Relaxed structures from a DFT study of S on N's site at the threading screw (c-type) dislocation in GaN (P63mc)

They can include metastable forms and reference structures, such as a clean host or a free molecule. Learned potentials proposed many of the starting structures, and made any amorphous part.

The defect in the dipole's cell (Ga336N335S, charge -1), relaxed in r2SCAN:
672
Lattice="17.5781 -19.2567 2.5678 20.6375 19.2567 -2.5087 0 0 10.3674" pbc="T T T"
N 15.405 13.279 -1.391
N 16.973 10.529 -1.338
N 23.314 10.566 -1.304
N 24.903 13.326 -1.29
N 20.142 10.551 -1.242
N 18.561 13.307 -1.186
N 21.732 13.322 -1.159
N 23.31 16.089 -0.987
Ga 13.747 8.702 -0.917
Ga 26.519 8.723 -0.888
N 20.144 16.077 -0.943
Ga 15.354 11.442 -0.798
Ga 15.338 5.953 -0.659
Ga 24.908 5.991 -0.683
Ga 16.941 8.7 -0.683
Ga 23.324 8.729 -0.669
Ga 24.928 11.472 -0.731
Ga 20.134 8.715 -0.598
Ga 18.541 11.455 -0.616
Ga 21.733 11.469 -0.596
Ga 16.95 14.2 -0.568
Ga 18.535 5.963 -0.511
Ga 21.727 5.973 -0.516
Ga 20.139 14.208 -0.456
Ga 23.33 14.218 -0.507
Ga 23.311 3.228 -0.355
Ga 16.941 3.215 -0.329
Ga 20.129 3.224 -0.283
N 4.258 3.244 -0.25
Ga 18.55 16.951 -0.234
Ga 21.725 16.962 -0.22
Ga 12.191 0.464 0.021
Ga 15.368 0.468 -0.01
Ga 18.541 0.469 -0.002
Ga 21.7 0.476 0.001
Ga 24.855 0.473 -0.003
N 32.791 3.181 0.03
N 7.499 3.235 0.058
N 9.265 0.391 0.233
Ga 2.643 2.29 0.234
Ga 23.364 -2.265 0.362
Ga 5.835 2.289 0.354
Ga 34.458 2.26 0.395
N 28.259 -3.193 0.484
Ga 13.817 -2.286 0.48
N 9.052 5.957 0.501
N 31.223 5.954 0.48
Ga 26.547 -2.248 0.584
Ga 31.201 2.178 0.697
N 29.549 3.189 0.672
N 10.617 8.712 0.694
N 29.66 8.732 0.736
Ga 24.966 -5.025 0.773
N 8.949 -3.15 0.777
N 10.736 3.22 0.807
N 7.433 -5.929 0.92
Ga 12.24 -5.028 0.908
Ga 10.633 -2.246 0.938
Ga 9.051 2.388 0.872
Ga 7.396 5.037 0.872
Ga 32.859 4.996 0.851
N 28.059 5.983 0.927
N 12.216 5.952 0.971
N 13.788 8.705 1.039
Ga 10.649 -7.778 1.142
Ga 26.563 -7.78 1.076
N 31.458 -3.225 1.147
Ga 8.985 7.787 1.148
N 26.483 8.74 1.068
Ga 28.142 -5.014 1.181
N 15.39 11.442 1.156
N 24.899 11.5 1.224
N 5.823 -3.168 1.317
N 26.384 3.327 1.326
Ga 29.692 5.004 1.313
N 15.362 5.927 1.298
N 24.856 6.012 1.269
N 16.958 8.691 1.271
N 23.295 8.743 1.284
N 18.552 11.466 1.337
Ga 29.738 -7.789 1.445
Ga 9.064 -4.989 1.363
N 13.788 3.143 1.438
Ga 10.58 5.03 1.39
N 18.537 5.939 1.443
N 21.708 5.959 1.437
N 20.129 8.712 1.355
N 21.721 11.488 1.357
N 16.981 14.222 1.387
N 23.314 14.253 1.448
Ga 7.479 -7.777 1.498
N 34.56 -3.183 1.529
Ga 29.801 -2.367 1.534
N 27.36 0.672 1.469
Ga 12.159 7.794 1.536
Ga 28.115 7.808 1.544
N 20.142 14.238 1.498
N 16.951 3.171 1.628
N 23.281 3.2 1.598
Ga 13.751 10.545 1.646
Ga 31.356 -5.071 1.686
N 7.17 -0.375 1.663
N 20.121 3.187 1.672
Ga 26.523 10.567 1.717
N 18.561 16.993 1.721
N 21.726 17.002 1.735
Ga 5.882 -5.035 1.786
N 4.185 -0.393 1.807
S 29.874 -0.123 1.831
Ga 27.966 2.336 1.828
Ga 26.486 5.134 1.817
Ga 15.341 7.788 1.839
Ga 24.911 7.84 1.847
Ga 15.369 13.259 1.845
Ga 7.404 -2.255 1.89
N 1.068 -0.413 1.856
N 33.085 -0.379 1.87
N 36.166 -0.421 1.922
N 15.387 0.398 1.945
N 24.724 0.405 1.941
Ga 13.744 5.033 1.868
Ga 16.949 10.529 1.894
Ga 23.328 10.57 1.928
Ga 24.933 13.317 1.939
N 12.239 0.294 1.976
N 18.535 0.421 1.953
N 21.663 0.429 1.955
Ga 18.538 7.793 1.996
Ga 21.73 7.809 1.998
Ga 20.138 10.549 1.989
Ga 18.547 13.286 2.044
Ga 12.222 2.223 2.054
Ga 16.94 5.046 2.095
Ga 23.321 5.066 2.072
Ga 21.737 13.304 2.072
Ga 4.262 -2.282 2.191
Ga 32.956 -2.286 2.159
Ga 24.906 2.306 2.227
N 2.638 2.353 2.19
Ga 20.132 5.054 2.157
Ga 23.332 16.055 2.241
N 15.407 -16.031 2.314
N 18.623 -16.021 2.254
N 16.995 -2.34 2.274
N 20.175 -2.334 2.253
N 23.359 -2.343 2.323
Ga 8.808 0.346 2.307
Ga 15.367 2.29 2.316
N 5.815 2.381 2.303
Ga 20.139 16.04 2.286
N 13.825 -2.362 2.432
Ga 18.543 2.301 2.391
Ga 21.722 2.308 2.38
N 34.492 2.352 2.357
N 17.006 -13.291 2.507
N 20.217 -13.283 2.511
N 18.598 -5.079 2.48
N 21.792 -5.079 2.525
N 18.607 -10.552 2.607
N 17.004 -7.819 2.629
N 20.205 -7.814 2.614
N 15.408 -5.086 2.582
N 26.59 -2.323 2.557
Ga 2.631 0.464 2.593
Ga 5.731 0.475 2.586
N 13.788 -13.303 2.661
N 23.428 -13.285 2.691
N 15.4 -10.56 2.687
N 21.815 -10.547 2.683
N 24.993 -5.059 2.727
Ga 16.973 -0.456 2.696
Ga 20.117 -0.45 2.696
Ga 23.23 -0.451 2.721
Ga 26.389 -0.381 2.668
Ga 34.624 0.45 2.698
Ga 37.718 0.457 2.674
N 31.316 2.431 2.675
Ga 17.026 -16.973 2.806
N 13.807 -7.822 2.796
N 23.407 -7.805 2.751
Ga 13.83 -0.46 2.751
N 8.967 2.272 2.828
N 7.426 5.064 2.826
N 32.868 5.108 2.807
N 12.197 -10.547 2.913
N 25.016 -10.546 2.914
N 12.228 -5.094 2.86
N 10.676 -2.422 2.898
Ga 31.73 0.582 2.853
N 26.599 -7.792 3.032
Ga 18.594 -3.209 2.972
Ga 21.77 -3.205 3.004
Ga 4.215 3.217 2.977
Ga 15.419 -14.231 3.131
Ga 18.612 -14.22 3.062
Ga 21.798 -14.217 3.148
N 10.61 -7.774 3.099
N 28.191 -5.047 3.138
Ga 15.43 -3.215 3.064
Ga 10.713 -0.536 3.108
N 9.032 7.773 3.106
Ga 17.015 -11.475 3.239
Ga 20.202 -11.465 3.24
Ga 17.017 -5.967 3.202
Ga 20.195 -5.959 3.178
Ga 24.966 -3.164 3.157
Ga 32.928 3.243 3.242
Ga 15.425 -8.728 3.342
Ga 18.608 -8.717 3.256
Ga 21.793 -8.707 3.321
Ga 23.379 -5.943 3.304
N 9.011 -4.993 3.325
Ga 7.383 3.185 3.271
N 29.643 5.029 3.272
Ga 13.823 -11.482 3.391
Ga 23.385 -11.463 3.401
N 29.782 -7.788 3.402
Ga 13.847 -5.982 3.383
Ga 12.297 -3.245 3.364
N 10.626 4.976 3.352
Ga 24.972 -8.704 3.534
N 7.435 -7.754 3.456
N 29.908 -2.48 3.482
N 12.202 7.759 3.494
N 28.07 7.795 3.502
Ga 12.235 -8.715 3.571
Ga 26.548 -5.939 3.598
N 31.419 -5.088 3.637
N 13.788 10.535 3.602
Ga 10.646 -11.483 3.684
Ga 10.654 -5.94 3.727
N 5.849 -4.98 3.744
Ga 28.157 -3.198 3.684
Ga 8.98 5.933 3.726
Ga 31.29 5.94 3.704
N 26.489 10.565 3.672
N 7.433 -2.171 3.849
N 27.977 2.28 3.784
N 13.79 4.99 3.825
N 26.455 5.071 3.774
N 15.372 7.769 3.795
N 24.889 7.816 3.802
N 16.965 10.538 3.847
N 15.381 13.305 3.797
Ga 9.064 -8.7 3.902
Ga 28.146 -8.703 3.867
Ga 29.66 3.186 3.853
N 18.548 7.782 3.949
Ga 10.571 8.709 3.921
N 20.139 10.554 3.942
N 23.311 10.569 3.881
N 24.9 13.328 3.894
Ga 29.738 -5.951 4.03
Ga 9.081 -3.169 3.982
N 12.237 2.179 3.999
Ga 10.564 3.144 4.001
N 16.958 5.015 4.05
N 23.297 5.044 4.027
N 21.72 7.798 3.952
Ga 29.702 8.714 3.964
N 18.552 13.313 3.999
N 21.727 13.325 4.026
Ga 7.48 -5.934 4.148
N 32.991 -2.268 4.111
N 4.264 -2.232 4.147
Ga 29.829 -0.65 4.147
N 20.13 5.03 4.111
N 24.867 2.285 4.193
Ga 12.151 5.939 4.199
Ga 28.114 5.962 4.159
N 20.128 16.083 4.242
N 23.303 16.091 4.197
N 15.373 2.248 4.27
N 18.544 2.265 4.346
N 21.714 2.274 4.337
Ga 13.747 8.707 4.267
Ga 26.522 8.723 4.295
Ga 31.38 -3.298 4.397
Ga 15.344 11.457 4.385
Ga 5.903 -3.179 4.543
N 2.665 0.504 4.545
N 5.86 0.538 4.518
Ga 26.498 3.258 4.536
Ga 15.339 5.954 4.525
Ga 24.913 5.993 4.505
Ga 16.938 8.706 4.501
Ga 23.324 8.73 4.517
Ga 24.927 11.473 4.453
N 20.128 -0.487 4.65
N 37.708 0.495 4.628
Ga 20.133 8.717 4.586
Ga 18.537 11.459 4.568
Ga 21.731 11.471 4.589
Ga 16.939 14.207 4.615
Ga 34.532 -3.233 4.749
N 13.765 -0.51 4.707
N 16.957 -0.494 4.651
N 23.274 -0.49 4.672
N 26.388 -0.471 4.651
N 31.405 0.435 4.748
N 34.55 0.487 4.653
Ga 13.737 3.204 4.661
Ga 18.536 5.965 4.673
Ga 21.728 5.976 4.667
Ga 20.132 14.212 4.728
Ga 23.327 14.219 4.678
N 17.036 -16.914 4.764
Ga 28.006 0.509 4.834
Ga 23.323 3.237 4.819
N 18.582 -3.232 4.927
Ga 7.512 -0.404 4.903
N 4.26 3.245 4.934
Ga 16.944 3.215 4.855
Ga 20.135 3.224 4.899
N 18.616 -14.17 5.017
N 15.381 -3.237 5.02
N 21.783 -3.23 4.961
Ga 4.273 -0.45 5.043
Ga 18.528 16.953 4.952
Ga 21.715 16.963 4.965
N 15.42 -14.171 5.086
N 21.809 -14.163 5.101
N 20.201 -5.968 5.132
N 24.997 -3.22 5.12
Ga 1.082 -0.463 5.09
Ga 32.975 -0.523 5.139
N 10.463 -0.406 5.088
Ga 24.856 0.514 5.127
N 17.01 -11.439 5.193
N 20.212 -11.435 5.193
N 18.607 -8.704 5.209
N 16.997 -5.971 5.155
Ga 36.128 -0.477 5.163
Ga 12.192 0.464 5.205
Ga 15.371 0.469 5.175
Ga 18.547 0.471 5.185
Ga 21.712 0.482 5.193
N 7.5 3.235 5.242
N 32.851 3.23 5.2
N 13.81 -11.435 5.345
N 15.403 -8.705 5.296
N 21.812 -8.703 5.275
N 13.79 -5.968 5.339
N 23.411 -5.963 5.26
N 12.161 -3.21 5.327
N 23.413 -11.444 5.355
N 9.264 0.391 5.418
Ga 2.647 2.291 5.419
Ga 15.45 -16.048 5.54
Ga 18.623 -16.044 5.483
N 12.197 -8.705 5.528
N 25.015 -8.712 5.491
Ga 16.995 -2.286 5.503
Ga 20.179 -2.281 5.481
Ga 5.836 2.289 5.538
N 10.608 -11.465 5.641
N 26.616 -5.949 5.558
N 28.255 -3.165 5.643
Ga 23.365 -2.265 5.553
Ga 34.485 2.267 5.582
Ga 17.023 -13.297 5.736
Ga 20.202 -13.291 5.741
N 10.589 -5.939 5.686
Ga 18.602 -5.037 5.711
Ga 13.817 -2.285 5.664
Ga 26.553 -2.242 5.746
N 9.053 5.956 5.685
N 31.237 5.957 5.665
Ga 18.609 -10.543 5.837
N 28.196 -8.72 5.824
Ga 20.201 -7.787 5.845
Ga 15.419 -5.042 5.812
Ga 21.788 -5.03 5.756
Ga 31.284 2.265 5.846
N 29.598 3.199 5.814
Ga 13.846 -13.289 5.887
Ga 23.382 -13.296 5.917
Ga 15.426 -10.545 5.916
Ga 21.795 -10.539 5.912
N 9.02 -8.701 5.859
Ga 17.015 -7.792 5.86
N 10.618 8.71 5.878
N 29.658 8.726 5.921
Ga 13.829 -7.796 6.026
Ga 23.387 -7.781 5.98
N 29.788 -5.945 5.987
Ga 24.971 -5.008 5.957
N 8.948 -3.149 5.961
N 10.738 3.22 5.992
Ga 32.882 5.018 6.049
Ga 12.237 -10.55 6.14
Ga 24.979 -10.545 6.142
N 7.432 -5.928 6.104
Ga 12.24 -5.027 6.092
Ga 10.633 -2.246 6.122
Ga 9.052 2.388 6.056
Ga 7.396 5.037 6.056
N 28.071 5.958 6.115
N 12.218 5.951 6.155
N 13.79 8.702 6.222
Ga 10.649 -7.776 6.326
Ga 26.565 -7.771 6.259
N 31.377 -3.158 6.337
Ga 8.985 7.786 6.332
N 26.486 8.728 6.251
N 15.391 11.444 6.338
Ga 28.144 -4.979 6.36
N 24.902 11.494 6.408
Ga 9.064 -4.989 6.548
N 5.82 -3.166 6.502
N 26.477 3.178 6.492
Ga 29.713 4.997 6.499
N 15.365 5.925 6.482
N 24.892 5.96 6.457
N 16.96 8.69 6.454
N 20.135 8.707 6.539
N 23.309 8.724 6.47
N 18.555 11.464 6.521
N 21.726 11.481 6.541
Ga 29.736 -7.778 6.627
N 13.793 3.142 6.622
Ga 10.581 5.03 6.574
N 18.543 5.935 6.627
N 21.722 5.948 6.622
N 16.985 14.224 6.569
N 23.316 14.251 6.632
Ga 7.479 -7.776 6.683
N 34.532 -3.174 6.707
Ga 29.726 -2.186 6.719
Ga 12.161 7.793 6.719
Ga 28.115 7.791 6.728
N 20.145 14.235 6.681
N 7.167 -0.374 6.848
N 28.226 0.355 6.842
N 16.96 3.168 6.812
N 23.321 3.18 6.781
Ga 13.754 10.542 6.83
Ga 31.323 -5.028 6.865
N 20.139 3.18 6.854
Ga 26.524 10.558 6.9
N 18.565 16.992 6.904
N 21.728 17.001 6.918
Ga 5.88 -5.034 6.97
N 1.044 -0.411 7.043
N 4.176 -0.392 6.992
Ga 28.11 2.289 6.998
Ga 26.521 5.048 6.988
Ga 15.343 7.786 7.023
Ga 24.927 7.808 7.029
Ga 15.372 13.261 7.023
Ga 7.401 -2.255 7.074
N 32.929 -0.396 7.081
N 36.098 -0.416 7.116
N 15.399 0.397 7.129
N 18.567 0.419 7.139
N 21.747 0.423 7.145
N 24.943 0.407 7.086
Ga 13.746 5.032 7.052
Ga 16.95 10.528 7.076
Ga 23.334 10.558 7.11
Ga 24.934 13.313 7.122
N 29.517 -0.271 7.205
N 12.244 0.293 7.159
Ga 12.225 2.222 7.238
Ga 18.541 7.791 7.179
Ga 21.736 7.801 7.182
Ga 20.141 10.545 7.172
Ga 18.549 13.285 7.228
Ga 16.943 5.044 7.279
Ga 20.139 5.05 7.341
Ga 23.333 5.052 7.259
Ga 21.74 13.3 7.255
N 18.629 -16.018 7.438
Ga 4.258 -2.281 7.375
N 20.193 -2.331 7.436
Ga 32.914 -2.306 7.354
Ga 24.935 2.301 7.448
N 2.631 2.352 7.374
Ga 23.334 16.054 7.424
N 15.424 -16.024 7.497
N 17.004 -2.339 7.457
N 23.401 -2.332 7.509
Ga 8.807 0.346 7.492
Ga 15.373 2.29 7.5
N 34.459 2.341 7.539
N 5.812 2.381 7.486
Ga 20.142 16.04 7.47
N 13.829 -2.362 7.615
Ga 18.554 2.3 7.576
Ga 21.742 2.306 7.568
N 17.012 -13.287 7.691
N 20.22 -13.282 7.695
N 18.604 -5.075 7.664
N 21.802 -5.068 7.71
N 26.648 -2.398 7.712
N 13.802 -13.288 7.845
N 18.61 -10.549 7.791
N 17.007 -7.815 7.813
N 20.208 -7.809 7.798
N 15.411 -5.084 7.766
Ga 2.616 0.463 7.777
Ga 5.726 0.475 7.769
Ga 31.386 0.532 7.843
N 31.246 2.416 7.816
N 23.43 -13.285 7.874
N 15.406 -10.553 7.871
N 21.816 -10.545 7.866
N 23.409 -7.803 7.934
N 25.001 -5.058 7.912
Ga 13.837 -0.46 7.935
Ga 16.991 -0.455 7.879
Ga 26.537 -0.471 7.851
Ga 20.164 -0.448 7.878
Ga 23.355 -0.436 7.899
Ga 34.513 0.442 7.889
Ga 37.678 0.454 7.857
Ga 17.036 -16.971 7.993
N 13.809 -7.82 7.979
N 12.229 -5.094 8.044
N 8.966 2.272 8.012
N 7.424 5.063 8.009
N 32.852 5.068 8.005
N 12.2 -10.543 8.097
N 25.016 -10.546 8.098
N 10.677 -2.422 8.082
Ga 18.616 -14.218 8.247
N 26.601 -7.795 8.215
Ga 15.436 -3.213 8.247
Ga 18.606 -3.203 8.156
Ga 21.794 -3.191 8.188
Ga 4.21 3.215 8.161
Ga 15.427 -14.226 8.316
Ga 21.8 -14.216 8.332
N 10.609 -7.776 8.283
N 28.205 -5.06 8.323
Ga 10.715 -0.536 8.29
N 9.031 7.771 8.29
Ga 17.018 -11.471 8.424
Ga 20.204 -11.463 8.424
Ga 18.611 -8.713 8.44
Ga 17.021 -5.964 8.385
Ga 20.202 -5.952 8.361
Ga 25 -3.164 8.36
Ga 32.868 3.183 8.435
Ga 15.428 -8.723 8.527
Ga 21.795 -8.705 8.504
Ga 23.385 -5.941 8.487
N 9.011 -4.994 8.508
Ga 12.299 -3.244 8.547
Ga 7.381 3.184 8.454
N 10.625 4.975 8.536
N 29.628 5.018 8.464
Ga 13.829 -11.473 8.576
Ga 23.386 -11.462 8.585
N 7.435 -7.758 8.64
N 29.786 -7.793 8.585
Ga 13.849 -5.98 8.567
Ga 24.974 -8.704 8.717
N 29.928 -2.44 8.683
N 12.201 7.756 8.678
N 28.066 7.795 8.684
Ga 12.236 -8.713 8.756
Ga 26.554 -5.942 8.779
N 31.418 -5.079 8.815
N 13.792 10.529 8.787
Ga 10.649 -11.48 8.868
Ga 10.654 -5.94 8.911
N 5.849 -4.982 8.928
Ga 28.198 -3.224 8.878
N 27.917 2.267 8.941
N 26.445 5.055 8.94
Ga 8.979 5.932 8.909
Ga 31.28 5.928 8.89
N 26.489 10.563 8.855
Ga 28.149 -8.705 9.05
N 7.434 -2.172 9.033
N 13.789 4.989 9.009
N 15.373 7.766 8.978
N 24.889 7.812 8.981
Ga 9.063 -8.704 9.086
Ga 29.592 3.189 9.089
N 18.55 7.779 9.132
N 21.721 7.795 9.135
Ga 10.571 8.705 9.105
Ga 29.701 8.711 9.147
Ga 29.749 -5.96 9.215
Ga 9.082 -3.169 9.165
N 12.235 2.179 9.183
Ga 10.562 3.142 9.183
N 16.957 5.014 9.233
N 23.294 5.035 9.211
Ga 7.48 -5.937 9.331
N 33.008 -2.273 9.298
N 4.265 -2.233 9.33
Ga 29.66 -0.626 9.285
N 20.128 5.028 9.293
Ga 28.096 5.964 9.339
N 24.853 2.259 9.4
Ga 12.15 5.937 9.382
N 15.37 2.248 9.453
N 18.539 2.265 9.529
N 21.702 2.272 9.52
Ga 31.396 -3.288 9.573
Ga 5.903 -3.18 9.726
N 26.248 -0.627 9.744
N 2.663 0.504 9.728
N 5.859 0.538 9.701
N 16.952 -0.495 9.832
N 20.117 -0.491 9.827
N 23.254 -0.492 9.839
N 31.326 0.388 9.77
N 34.527 0.484 9.831
N 37.699 0.494 9.808
Ga 13.735 3.204 9.844
Ga 26.471 3.261 9.753
N 17.02 -16.916 9.949
Ga 34.538 -3.232 9.939
N 13.763 -0.512 9.89
N 18.58 -3.234 10.11
N 21.781 -3.233 10.143
Ga 7.512 -0.404 10.086
Ga 27.817 0.474 10.073
N 18.611 -14.174 10.201
N 15.38 -3.238 10.203
Ga 4.271 -0.45 10.226
N 15.411 -14.182 10.271
N 21.806 -14.164 10.285
N 16.995 -5.973 10.339
N 20.199 -5.97 10.315
N 24.993 -3.246 10.32
Ga 1.077 -0.461 10.27
Ga 32.91 -0.493 10.265
Ga 36.113 -0.474 10.335
N 10.463 -0.407 10.27
N 17.007 -11.445 10.377
N 20.209 -11.438 10.377
N 18.605 -8.707 10.392
N 23.405 -5.973 10.443
N 13.804 -11.449 10.531
N 23.411 -11.446 10.539
N 15.4 -8.711 10.481
N 21.809 -8.707 10.458
N 13.79 -5.97 10.523
N 12.161 -3.211 10.51
Ga 15.425 -16.062 10.725
Ga 18.612 -16.049 10.667
N 12.196 -8.71 10.712
N 25.013 -8.716 10.674
N 26.614 -5.962 10.739
Ga 16.993 -2.287 10.686
Ga 20.177 -2.282 10.663
N 10.606 -11.474 10.825
Ga 17.015 -13.304 10.92
Ga 20.198 -13.294 10.925
N 10.589 -5.94 10.87
Ga 18.601 -5.039 10.894
Ga 21.787 -5.032 10.938
Ga 18.606 -10.546 11.021
N 9.02 -8.704 11.042
N 28.197 -8.725 11.008
Ga 17.013 -7.796 11.044
Ga 20.199 -7.789 11.028
Ga 15.418 -5.043 10.996
Ga 13.831 -13.31 11.073
Ga 23.38 -13.298 11.101
Ga 15.421 -10.553 11.1
Ga 21.792 -10.542 11.096
Ga 13.828 -7.799 11.21
Ga 23.384 -7.787 11.164
N 29.798 -5.958 11.175
Ga 12.234 -10.556 11.324
Ga 24.978 -10.548 11.326
